Relaxed surfaces of Sc2GeTe (R-3m)

Miller indices refer to the conventional cell with roughly a = 4.0 Å, c = 19.9 Å. A slab's termination, or an adsorbate's site, needn't be the most stable one. Unless it was free, the lattice is the bulk crystal's, which may come from another functional.

A (10-14) slab (3 Ge, 6 Sc and 3 Te atoms), relaxed in r2SCAN:
12
Lattice="4.0132 0 0 0 8.1536 0 0 0 20.8744" pbc="T T F"
Te 2.007 2.092 7.403
Sc 0 4.357 7.613
Ge 2.007 6.158 7.562
Sc 0 8.013 7.774
Ge 0 0 10.437
Te 0 4.077 10.437
Sc 2.007 6.311 10.361
Sc 2.007 1.843 10.513
Sc 0 0.14 13.101
Ge 2.007 1.995 13.312
Sc 0 3.796 13.262
Te 2.007 6.061 13.471

A (10-14) slab with O added as an adsorbate (6 Ge, 1 O, 12 Sc and 6 Te atoms), relaxed in r2SCAN with the first 14 atoms held:
25
Lattice="8.0264 0 0 0 8.1536 0 0 0 20.8744" pbc="T T F"
Te 2.007 2.092 6.153
Te 6.02 2.092 6.153
Ge 2.007 6.158 6.312
Ge 6.02 6.158 6.312
Sc 0 4.357 6.363
Sc 4.013 4.357 6.363
Sc 0 8.013 6.524
Sc 4.013 8.013 6.524
Sc 2.007 6.311 9.111
Sc 6.02 6.311 9.111
Ge 0 0 9.187
Ge 4.013 0 9.187
Te 0 4.077 9.187
Te 4.013 4.077 9.187
Sc 6.02 1.86 9.154
Sc 2.007 1.854 9.267
Sc 0.204 0.059 11.838
Sc 3.81 0.059 11.838
Ge 6.02 1.622 12.001
Ge 2.007 2.032 12.082
Sc 4.248 3.72 12.085
Sc 7.793 3.72 12.085
Te 6.02 6.248 12.069
Te 2.007 5.885 12.253
O 6.021 3.293 12.957

A (10-14) slab with O added as an adsorbate (6 Ge, 1 O, 12 Sc and 6 Te atoms), relaxed in r2SCAN with the first 14 atoms held:
25
Lattice="8.0264 0 0 0 8.1536 0 0 0 20.8744" pbc="T T F"
Te 2.007 2.092 6.153
Te 6.02 2.092 6.153
Ge 2.007 6.158 6.312
Ge 6.02 6.158 6.312
Sc 0 4.357 6.363
Sc 4.013 4.357 6.363
Sc 0 8.013 6.524
Sc 4.013 8.013 6.524
Sc 2.007 6.311 9.111
Sc 6.02 6.311 9.111
Ge 0 0 9.187
Ge 4.013 0 9.187
Te 0 4.077 9.187
Te 4.013 4.077 9.187
Sc 2.009 1.838 9.213
Sc 6.017 1.838 9.213
Sc 0 0.233 11.89
Sc 4.013 8.103 11.853
Ge 2.293 1.982 11.997
Ge 5.733 1.982 11.997
Sc 0 3.679 12.041
Sc 4.013 3.997 12.016
Te 1.924 6.057 12.266
Te 6.103 6.057 12.266
O 0 1.937 12.873

A (10-14) slab (6 Ge, 12 Sc and 6 Te atoms), relaxed in r2SCAN with the first 14 atoms held:
24
Lattice="8.0264 0 0 0 8.1536 0 0 0 20.8744" pbc="T T F"
Te 2.007 2.092 6.153
Te 6.02 2.092 6.153
Ge 2.007 6.158 6.312
Ge 6.02 6.158 6.312
Sc 0 4.357 6.363
Sc 4.013 4.357 6.363
Sc 0 8.013 6.524
Sc 4.013 8.013 6.524
Sc 2.007 6.311 9.111
Sc 6.02 6.311 9.111
Ge 0 0 9.187
Ge 4.013 0 9.187
Te 0 4.077 9.187
Te 4.013 4.077 9.187
Sc 2.007 1.843 9.262
Sc 6.02 1.841 9.259
Sc 0 0.141 11.848
Sc 4.014 0.141 11.848
Sc 0 3.796 12.011
Sc 4.015 3.796 12.011
Ge 2.007 1.993 12.059
Ge 6.02 1.99 12.054
Te 2.007 6.058 12.216
Te 6.02 6.055 12.223
